Relaxed structures: P63/mmc LiO(0001) on R3m KNO3(11-20)

6 cells of LiO(0001) on 2 of KNO3(11-20), with [11-20] along [1-102]; the film is strained by +2.2% and +1.2% in the plane and −0.1% along its normal. The learned potential PET-MAD placed the film on the substrate, for up to three pairs of terminations. DFT then relaxed up to 6 Å on each side of the interface, with the rest of the substrate held and the rest of the film rigid, and the same atoms of each slab alone.

The interface (14 K, 60 Li, 14 N and 102 O atoms), relaxed in r2SCAN+rVV10:
190
Lattice="1.2526 6.1993 0 -8.3399 0 0 0 0 51.2" pbc="T T F"
O -5.06 4.579 6.81
O -0.89 4.579 6.81
K -4.223 0.008 7.671
K -0.053 0.008 7.671
O -4.384 2.702 7.664
O -0.214 2.702 7.664
N -5.079 3.734 7.734
N -0.909 3.734 7.734
O -5.778 3.95 8.757
O -1.608 3.95 8.757
O -6.394 0.816 9.322
O -2.224 0.816 9.322
N -5.922 0.388 10.398
N -1.752 0.388 10.398
K -3.597 3.033 10.404
K 0.573 3.033 10.404
O -3.709 5.784 10.385
O 0.461 5.784 10.385
O -6.378 0.8 11.489
O -2.208 0.8 11.489
O -5.747 3.922 12.061
O -1.577 3.922 12.061
O -4.323 2.677 13.154
O -0.153 2.677 13.154
N -5.282 3.496 13.154
N -1.112 3.496 13.154
K -2.977 6.131 13.154
K 1.193 6.131 13.154
O -5.747 3.922 14.246
O -1.577 3.922 14.246
O -6.373 0.823 14.78
O -2.203 0.823 14.78
N -5.908 0.396 15.872
N -1.738 0.396 15.872
K -3.603 3.031 15.872
K 0.567 3.031 15.872
O -3.697 5.776 15.872
O 0.473 5.776 15.872
O -6.373 0.823 16.964
O -2.203 0.823 16.964
O -5.747 3.922 17.498
O -1.577 3.922 17.498
O -4.323 2.677 18.59
O -0.153 2.677 18.59
N -5.282 3.496 18.59
N -1.112 3.496 18.59
K -2.977 6.131 18.59
K 1.193 6.131 18.59
O -5.747 3.922 19.682
O -1.577 3.922 19.682
O -6.275 0.786 20.269
O -2.254 0.805 20.276
K -7.673 2.977 21.211
N -6.029 0.296 21.414
N -1.892 0.272 21.358
K -3.657 2.937 21.363
O 0.366 5.717 21.364
O -3.939 5.58 21.523
O -2.505 0.52 22.415
O -6.607 0.769 22.417
O -1.356 3.44 22.802
O -5.784 3.772 23.347
N -1.276 3.272 24.029
K 0.824 5.781 24.086
N -4.899 4.081 24.165
O -3.981 3.275 24.443
O -1.068 2.115 24.494
O -4.904 5.216 24.706
O -1.39 4.233 24.819
K -3.796 0.647 25.103
Li -3.031 3.876 26.313
Li -0.691 1.954 26.399
Li -5.36 5.891 26.475
O -0.071 0.174 26.897
O -2.466 2.18 27.084
O -5.484 1.037 27.177
O 0.437 3.168 27.248
O -4.797 4.252 27.217
O -1.926 5.219 27.23
Li -1.94 0.344 27.782
Li -4.347 2.441 27.824
Li -6.707 4.475 27.788
Li -7.174 1.564 27.902
Li -1.247 3.621 27.968
Li -3.602 5.613 28.032
O -0.084 0.112 28.427
O -2.483 2.166 28.606
O -5.48 1.098 28.702
O -4.844 4.215 28.732
O 0.484 3.177 28.769
O -1.876 5.269 28.752
Li -3.68 0.785 29.796
Li -0.71 1.817 29.764
Li -6.059 2.86 29.812
Li -3.096 3.856 29.807
Li -0.108 4.87 29.831
Li -5.43 5.922 29.784
O -1.921 0.414 30.921
O -7.277 1.448 30.924
O -4.287 2.484 30.927
O -1.303 3.514 30.929
O -6.656 4.553 30.925
O -3.662 5.583 30.93
Li -0.14 0.075 31.685
Li -5.491 1.109 31.685
Li -2.502 2.142 31.685
Li 0.486 3.175 31.685
Li -4.865 4.208 31.685
Li -1.876 5.241 31.685
O -1.924 0.417 32.456
O -7.275 1.45 32.456
O -4.287 2.483 32.456
O -1.298 3.516 32.456
O -6.649 4.55 32.456
O -3.66 5.583 32.456
Li -3.707 0.764 33.574
Li -0.719 1.798 33.574
Li -6.07 2.831 33.574
Li -3.081 3.864 33.574
Li -0.092 4.897 33.574
Li -5.443 5.93 33.574
O -0.137 0.078 34.694
O -5.488 1.111 34.694
O -2.5 2.144 34.694
O 0.489 3.178 34.694
O -4.862 4.211 34.694
O -1.873 5.244 34.694
Li -1.923 0.421 35.465
Li -7.274 1.454 35.465
Li -4.285 2.488 35.465
Li -1.296 3.521 35.465
Li -6.647 4.554 35.465
Li -3.659 5.587 35.465
O -0.138 0.08 36.236
O -5.489 1.113 36.236
O -2.5 2.146 36.236
O 0.488 3.179 36.236
O -4.863 4.212 36.236
O -1.874 5.246 36.236
Li -3.706 0.765 37.356
Li -0.717 1.799 37.356
Li -6.068 2.832 37.356
Li -3.08 3.865 37.356
Li -0.091 4.898 37.356
Li -5.442 5.931 37.356
O -1.925 0.418 38.473
O -7.276 1.452 38.473
O -4.287 2.485 38.473
O -1.299 3.518 38.473
O -6.65 4.551 38.473
O -3.661 5.584 38.473
Li -0.14 0.075 39.244
Li -5.491 1.109 39.244
Li -2.502 2.142 39.244
Li 0.486 3.175 39.244
Li -4.865 4.208 39.244
Li -1.876 5.241 39.244
O -1.924 0.417 40.014
O -7.275 1.45 40.014
O -4.287 2.483 40.014
O -1.298 3.516 40.014
O -6.649 4.55 40.014
O -3.66 5.583 40.014
Li -3.716 0.757 41.13
Li -0.71 1.812 41.108
Li -6.078 2.823 41.13
Li -3.073 3.879 41.108
Li -0.101 4.889 41.13
Li -5.435 5.945 41.108
O -0.149 0.066 42.145
O -2.511 2.132 42.145
O -4.873 4.198 42.145
O -5.462 1.142 42.303
O 0.515 3.209 42.303
O -1.847 5.275 42.303
Li -1.848 0.504 42.913
Li -4.21 2.571 42.913
Li -6.573 4.637 42.913
Li -7.356 1.363 43.164
Li -1.379 3.429 43.164
Li -3.741 5.496 43.164
O -0.193 0.011 43.671
O -2.556 2.077 43.671
O -4.918 4.144 43.671
O -5.443 1.157 43.83
O 0.534 3.223 43.83
O -1.828 5.29 43.83
Li -3.675 0.796 44.369
Li -6.038 2.862 44.369
Li -0.06 4.929 44.369

The strained slab of P63/mmc LiO(0001) alone (60 Li and 60 O atoms), relaxed in r2SCAN+rVV10:
120
Lattice="1.2526 6.1993 0 -8.3399 0 0 0 0 32" pbc="T T F"
Li -0.708 1.819 7.066
Li -3.07 3.885 7.066
Li -5.433 5.952 7.066
O -0.12 0.108 7.599
O -2.482 2.174 7.598
O -4.844 4.241 7.598
O -5.564 1.036 7.781
O 0.414 3.102 7.781
O -1.948 5.169 7.781
Li -2.023 0.317 8.287
Li -4.386 2.383 8.287
Li -6.748 4.45 8.288
Li -7.21 1.538 8.552
Li -1.232 3.604 8.552
Li -3.594 5.671 8.551
O -0.12 0.111 9.125
O -2.482 2.177 9.124
O -4.845 4.244 9.124
O -5.504 1.106 9.303
O 0.474 3.172 9.304
O -1.889 5.239 9.304
Li -0.735 1.792 10.327
Li -3.098 3.859 10.327
Li -5.46 5.925 10.327
Li -3.702 0.785 10.352
Li -6.064 2.851 10.352
Li -0.087 4.917 10.353
O -1.936 0.419 11.455
O -7.291 1.448 11.459
O -4.298 2.486 11.455
O -1.314 3.514 11.459
O -6.661 4.552 11.455
O -3.676 5.581 11.459
Li -0.153 0.075 12.216
Li -5.504 1.108 12.216
Li -2.515 2.141 12.216
Li 0.474 3.174 12.216
Li -4.877 4.207 12.216
Li -1.889 5.241 12.216
O -1.937 0.416 12.986
O -7.288 1.449 12.986
O -4.299 2.482 12.986
O -1.311 3.516 12.986
O -6.662 4.549 12.986
O -3.673 5.582 12.986
Li -3.72 0.764 14.104
Li -0.731 1.797 14.104
Li -6.083 2.83 14.104
Li -3.094 3.863 14.104
Li -0.105 4.897 14.104
Li -5.456 5.93 14.104
O -0.15 0.077 15.225
O -5.501 1.111 15.225
O -2.513 2.144 15.225
O 0.476 3.177 15.225
O -4.875 4.21 15.225
O -1.886 5.243 15.225
Li -1.935 0.421 15.996
Li -7.287 1.454 15.996
Li -4.298 2.487 15.996
Li -1.309 3.52 15.996
Li -6.66 4.553 15.996
Li -3.672 5.587 15.996
O -0.151 0.079 16.766
O -5.502 1.112 16.766
O -2.513 2.145 16.766
O 0.476 3.179 16.766
O -4.875 4.212 16.766
O -1.887 5.245 16.766
Li -3.719 0.765 17.887
Li -0.73 1.798 17.887
Li -6.081 2.831 17.887
Li -3.092 3.865 17.887
Li -0.104 4.898 17.887
Li -5.455 5.931 17.887
O -1.938 0.418 19.003
O -7.289 1.451 19.003
O -4.3 2.484 19.003
O -1.311 3.517 19.003
O -6.662 4.551 19.003
O -3.674 5.584 19.003
Li -0.153 0.075 19.774
Li -5.504 1.108 19.774
Li -2.515 2.141 19.774
Li 0.474 3.174 19.774
Li -4.877 4.207 19.774
Li -1.889 5.241 19.774
O -1.937 0.416 20.545
O -7.288 1.449 20.545
O -4.299 2.482 20.545
O -1.311 3.516 20.545
O -6.662 4.549 20.545
O -3.673 5.582 20.545
Li -0.723 1.812 21.638
Li -3.086 3.878 21.638
Li -5.448 5.945 21.638
Li -3.729 0.756 21.66
Li -6.091 2.822 21.66
Li -0.114 4.889 21.66
O -0.161 0.065 22.675
O -2.524 2.131 22.675
O -4.886 4.198 22.675
O -5.475 1.142 22.834
O 0.503 3.208 22.834
O -1.86 5.275 22.834
Li -1.861 0.504 23.444
Li -4.223 2.57 23.444
Li -6.585 4.637 23.444
Li -7.369 1.362 23.694
Li -1.392 3.429 23.694
Li -3.754 5.495 23.694
O -0.206 0.01 24.202
O -2.568 2.077 24.202
O -4.931 4.143 24.202
O -5.456 1.156 24.361
O 0.521 3.223 24.361
O -1.841 5.289 24.361
Li -3.688 0.795 24.9
Li -6.051 2.862 24.9
Li -0.073 4.928 24.9
